Relaxed structures from a DFT study of a free-standing (11-20) film of 5 cation layers cut from α (corundum, R-3c) Al2O3; indexed on a 4.8 × 4.8 × 13.0 Å cell, bare

They can include metastable forms, forms that only their symmetry keeps from distorting, and reference structures, such as a clean host or a free molecule. Many lattices were held, and may come from another functional. Learned potentials proposed many of the starting structures, and made any amorphous part.

A film (20 Al and 30 O atoms), relaxed in r2SCAN+rVV10:
50
Lattice="5.1177 0 0 0.7097 6.946 0 0 0 25.3" pbc="T T F"
O 3.13 4.357 7.016
O 0.891 0.114 7.055
O 0.29 2.753 7.112
Al 1.998 3.056 7.612
Al 4.766 1.07 7.83
Al 2.603 5.93 7.828
Al 4.714 4.273 7.928
O 4.49 6.183 8.262
O 3.062 1.87 8.422
O 1.287 4.34 8.67
O 0.224 1.577 9.455
O 3.859 4.11 9.592
O 2.458 6.281 9.639
Al 3.911 2.39 10.21
Al 4.236 5.912 10.188
Al 1.994 4.528 10.319
Al 1.611 0.995 10.352
O 3.417 0.673 10.939
O 2.088 2.767 10.94
O 5.645 5.234 11.177
O 3.074 5.179 11.765
O 4.645 2.784 11.92
O 0.874 0.66 11.979
Al 4.188 1.035 12.618
Al 4.522 4.492 12.64
Al 1.306 2.448 12.66
Al 1.641 5.904 12.682
O 4.954 6.28 13.322
O 1.184 4.156 13.38
O 2.754 1.761 13.535
O 0.183 1.706 14.123
O 3.741 4.173 14.36
O 2.411 6.266 14.362
Al 4.217 5.945 14.948
Al 3.835 2.412 14.981
Al 1.592 1.028 15.113
Al 1.918 4.549 15.09
O 3.37 0.658 15.662
O 1.97 2.829 15.708
O 5.604 5.363 15.845
O 4.542 2.6 16.63
O 2.766 5.069 16.878
O 1.338 0.757 17.038
Al 1.115 2.667 17.373
Al 3.224 1.008 17.473
Al 1.062 5.87 17.47
Al 3.83 3.883 17.688
O 5.538 4.186 18.188
O 4.936 6.825 18.245
O 2.698 2.582 18.284

A film (20 Al and 30 O atoms), relaxed in r2SCAN+rVV10:
50
Lattice="5.1177 0 0 0.7097 6.946 0 0 0 25.3" pbc="T T F"
O 3.066 5.204 6.998
O 4.638 2.777 7.25
O 0.784 0.684 7.251
Al 4.325 4.427 7.884
Al 1.807 5.98 7.887
Al 4.256 1.071 7.975
Al 1.166 2.39 7.974
O 1.174 4.162 8.539
O 4.957 6.245 8.539
O 2.711 1.733 8.768
O 5.27 1.732 9.471
O 3.722 4.135 9.597
O 2.409 6.272 9.598
Al 1.93 4.501 10.249
Al 4.198 5.902 10.247
Al 1.606 1.009 10.33
Al 3.814 2.455 10.325
O 3.392 0.67 10.996
O 2.032 2.792 11.009
O 5.622 5.196 11.183
O 3.059 5.197 11.762
O 0.837 0.66 11.964
O 4.594 2.794 11.97
Al 4.161 1.02 12.652
Al 1.272 2.446 12.69
Al 4.496 4.501 12.671
Al 1.625 5.895 12.674
O 4.938 6.268 13.341
O 1.161 4.154 13.404
O 2.721 1.75 13.564
O 5.272 1.696 14.14
O 3.715 4.171 14.382
O 2.389 6.264 14.37
Al 3.805 2.409 15.002
Al 4.192 5.941 14.971
Al 1.569 1.021 15.128
Al 1.89 4.55 15.105
O 3.346 0.653 15.683
O 1.942 2.828 15.726
O 5.581 5.363 15.865
O 4.516 2.597 16.647
O 2.743 5.068 16.896
O 1.313 0.754 17.055
Al 1.089 2.664 17.389
Al 3.198 1.004 17.493
Al 1.038 5.868 17.49
Al 3.805 3.881 17.706
O 5.513 4.183 18.206
O 2.672 2.579 18.302
O 4.913 6.823 18.266

A film (20 Al and 30 O atoms), relaxed in r2SCAN+rVV10:
50
Lattice="5.1177 0 0 0.7097 6.946 0 0 0 25.3" pbc="T T F"
O 3.089 5.209 6.978
O 0.807 0.689 7.229
O 4.662 2.782 7.229
Al 4.348 4.432 7.865
Al 1.83 5.985 7.865
Al 4.28 1.076 7.953
Al 1.189 2.395 7.954
O 1.198 4.167 8.52
O 4.981 6.251 8.52
O 2.735 1.736 8.748
O 5.293 1.736 9.449
O 3.747 4.139 9.577
O 2.431 6.278 9.577
Al 1.958 4.506 10.228
Al 4.221 5.911 10.228
Al 1.629 1.015 10.308
Al 3.839 2.456 10.307
O 3.413 0.675 10.985
O 2.056 2.796 10.985
O 5.648 5.209 11.166
O 3.089 5.209 11.735
O 0.852 0.673 11.945
O 4.616 2.798 11.944
Al 4.528 4.505 12.641
Al 1.65 5.912 12.641
Al 4.173 1.032 12.659
Al 1.296 2.439 12.659
O 1.207 4.146 13.355
O 4.971 6.271 13.356
O 2.734 1.736 13.565
O 5.293 1.736 14.134
O 3.768 4.148 14.314
O 2.41 6.269 14.315
Al 1.984 4.488 14.992
Al 4.194 5.929 14.992
Al 1.603 1.033 15.072
Al 3.866 2.438 15.072
O 3.392 0.666 15.723
O 2.076 2.806 15.723
O 5.648 5.209 15.851
O 3.089 5.209 16.552
O 0.843 0.694 16.78
O 4.626 2.778 16.78
Al 4.634 4.55 17.347
Al 1.544 5.868 17.346
Al 3.993 0.959 17.435
Al 1.475 2.513 17.435
O 1.161 4.162 18.071
O 5.017 6.256 18.071
O 2.734 1.736 18.322
